Relaxed surfaces of CoGeAl (Pnma)

Miller indices refer to the conventional cell with roughly a = 7.8 Å, b = 3.9 Å, c = 5.6 Å. A slab's termination, or an adsorbate's site, needn't be the most stable one. Unless it was free, the lattice is the bulk crystal's, which may come from another functional.

A (101) slab (12 Al, 12 Co and 12 Ge atoms), relaxed in r2SCAN:
36
Lattice="3.9358 0 0 0 9.5533 0 0 0 26.696" pbc="T T F"
Ge 0.984 2.082 7.12
Al 0.984 7.021 7.074
Al 2.952 0.038 8.162
Co 2.952 7.201 8.21
Co 2.952 2.514 8.275
Ge 2.952 4.879 8.323
Co 0.984 1.041 9.306
Al 0.984 3.468 9.445
Co 0.984 5.86 9.417
Ge 0.984 8.228 9.41
Ge 2.952 1.734 10.522
Al 2.952 6.62 10.607
Al 0.984 0.205 11.556
Ge 0.984 5.124 11.62
Al 2.952 3.357 12.686
Co 2.952 0.955 12.787
Co 2.952 5.811 12.891
Ge 2.952 8.16 12.863
Ge 0.984 1.937 13.833
Co 0.984 4.285 13.805
Co 0.984 9.141 13.909
Al 0.984 6.739 14.01
Al 2.952 0.338 15.141
Ge 2.952 4.972 15.077
Al 0.984 3.476 16.089
Ge 0.984 8.363 16.174
Ge 2.952 1.868 17.286
Co 2.952 4.237 17.279
Al 2.952 6.629 17.252
Co 2.952 9.055 17.39
Ge 0.984 5.217 18.373
Co 0.984 7.583 18.421
Al 0.984 0.505 18.534
Co 0.984 2.896 18.486
Al 2.952 3.075 19.622
Ge 2.952 8.014 19.576

A (212) slab (24 Al, 24 Co and 24 Ge atoms), relaxed in r2SCAN:
72
Lattice="9.5533 0 0 3.2749 9.0842 0 0 0 24.0216" pbc="T T F"
Ge 4.594 1.797 6.919
Al 5.771 6.196 6.942
Al 10.217 8.488 6.926
Al 9.32 1.532 6.957
Al 3.208 4.033 7.032
Ge 10.82 6.049 6.959
Ge 4.826 8.577 7.008
Co 2.244 1.758 7.118
Ge 7.91 3.848 7.146
Co 6.91 1.685 7.187
Co 10.273 3.798 7.23
Co 5.594 3.908 7.191
Al 3.18 7.467 8.835
Al 3.036 0.565 8.941
Al 9.341 5.065 9.033
Co 2.225 5.174 9.001
Ge 7.599 0.603 9.095
Ge 1.619 2.837 9.094
Ge 4.584 5.124 9.052
Co 6.965 5.13 9.102
Co 5.616 7.348 9.066
Co 10.291 7.322 9.095
Al 6.16 2.823 9.198
Ge 7.95 7.303 9.167
Ge 4.613 8.536 10.902
Co 11.812 8.577 10.905
Co 2.314 1.716 11.018
Al 9.475 1.719 10.997
Al 3.104 4.048 10.95
Ge 7.71 4.024 11.003
Ge 11.13 6.247 11.036
Co 6.98 8.54 11.033
Ge 4.657 1.664 11.13
Co 7.001 1.67 11.143
Al 6.187 6.218 11.146
Al 9.371 8.457 11.086
Ge 1.35 2.924 12.891
Co 8.56 2.918 12.879
Al 9.464 5.215 12.936
Al 3.095 7.454 12.875
Ge 7.85 0.564 13.018
Co 3.693 2.872 13.004
Al 6.085 2.869 13.025
Co 2.302 5.133 12.989
Ge 7.705 7.426 12.986
Al 2.903 0.54 13.071
Ge 4.669 5.136 13.12
Co 7.023 5.095 13.117
Al 9.401 1.765 14.823
Ge 4.388 1.751 14.927
Ge 7.961 3.985 14.927
Co 8.544 6.351 14.927
Ge 10.885 6.369 14.855
Co 11.87 8.542 14.92
Co 3.666 6.325 14.956
Ge 4.698 8.548 14.969
Co 7.056 8.499 15.021
Al 9.494 8.607 14.989
Al 2.97 4.023 15.081
Al 6.102 6.205 15.187
Co 0.413 0.68 16.831
Co 5.287 0.79 16.791
Co 8.65 2.903 16.835
Ge 7.65 0.74 16.876
Co 3.763 2.83 16.904
Al 2.799 0.555 16.989
Ge 4.456 5.095 17.013
Ge 1.413 2.791 17.103
Al 6.24 3.056 17.065
Al 8.618 5.184 17.096
Al 3.511 7.476 17.08
Ge 8.016 7.623 17.063

A (010) slab (12 Al, 12 Co and 12 Ge atoms), relaxed in r2SCAN:
36
Lattice="5.5934 0 0 0 7.7447 0 0 0 23.8595" pbc="T T F"
Ge 1.446 2.817 6.908
Al 4.222 2.845 6.929
Ge 1.351 6.69 6.908
Al 4.169 6.718 6.929
Co 0.111 0.918 7.056
Co 2.686 4.791 7.056
Al 1.519 1.005 8.94
Ge 4.254 1.087 8.932
Al 1.277 4.877 8.94
Ge 4.137 4.959 8.932
Co 2.85 2.982 9
Co 5.54 6.854 9
Co 0.067 0.894 10.944
Ge 1.451 2.789 10.947
Al 4.303 2.881 10.93
Co 2.73 4.767 10.944
Ge 1.346 6.662 10.947
Al 4.088 6.753 10.93
Al 1.506 0.991 12.929
Ge 4.248 1.083 12.912
Co 2.864 2.978 12.916
Al 1.291 4.864 12.929
Ge 4.142 4.955 12.912
Co 5.526 6.85 12.916
Co 0.053 0.891 14.859
Ge 1.457 2.785 14.927
Al 4.316 2.868 14.92
Co 2.744 4.763 14.859
Ge 1.34 6.658 14.927
Al 4.074 6.74 14.92
Co 2.907 2.954 16.803
Co 5.483 6.826 16.803
Al 1.425 1.027 16.931
Al 1.372 4.899 16.931
Ge 4.242 1.055 16.952
Ge 4.148 4.927 16.952

A (102) slab (16 Al, 16 Co and 16 Ge atoms), relaxed in r2SCAN with the first 22 atoms held:
48
Lattice="3.9358 0 0 0 16.4683 0 0 0 26.6368" pbc="T T F"
Co 2.952 4.62 11.041
Ge 0.984 8.922 11.06
Al 0.984 0.649 11.17
Al 2.952 6.95 11.626
Ge 2.952 15.145 11.735
Co 0.984 2.979 11.755
Ge 0.984 5.264 12.33
Al 0.984 13.398 12.271
Co 2.952 9.251 12.463
Co 0.984 7.532 12.963
Ge 2.952 11.519 13.096
Al 2.952 3.385 13.155
Ge 0.984 1.638 13.691
Co 2.952 13.804 13.672
Al 0.984 9.833 13.801
Al 2.952 16.134 14.256
Ge 2.952 7.861 14.366
Co 0.984 12.163 14.385
Al 0.984 6.114 14.901
Ge 0.984 14.448 14.961
Co 2.952 1.967 15.094
Co 0.984 0.248 15.593
Al 0.984 11.979 7.285
Ge 2.952 9.593 8.093
Co 2.952 11.945 8.477
Ge 0.984 16.465 8.55
Al 2.952 14.232 8.985
Co 0.984 10.253 9.155
Co 2.952 0.082 9.785
Al 0.984 4.627 9.832
Ge 0.984 12.541 9.831
Co 0.984 14.868 10.368
Ge 2.952 2.33 10.475
Al 2.952 10.695 10.555
Ge 2.952 4.243 15.622
Al 2.952 12.477 15.822
Ge 0.984 10.644 16.249
Co 2.952 6.49 16.261
Al 0.984 2.584 16.456
Ge 2.952 0.354 16.862
Al 2.952 8.789 16.872
Co 0.984 4.88 17.06
Ge 0.984 7.119 17.602
Co 2.952 11.073 17.689
Al 2.952 4.734 18.195
Co 0.984 9.34 18.237
Al 0.984 11.882 18.549
Ge 2.952 9.492 19.466
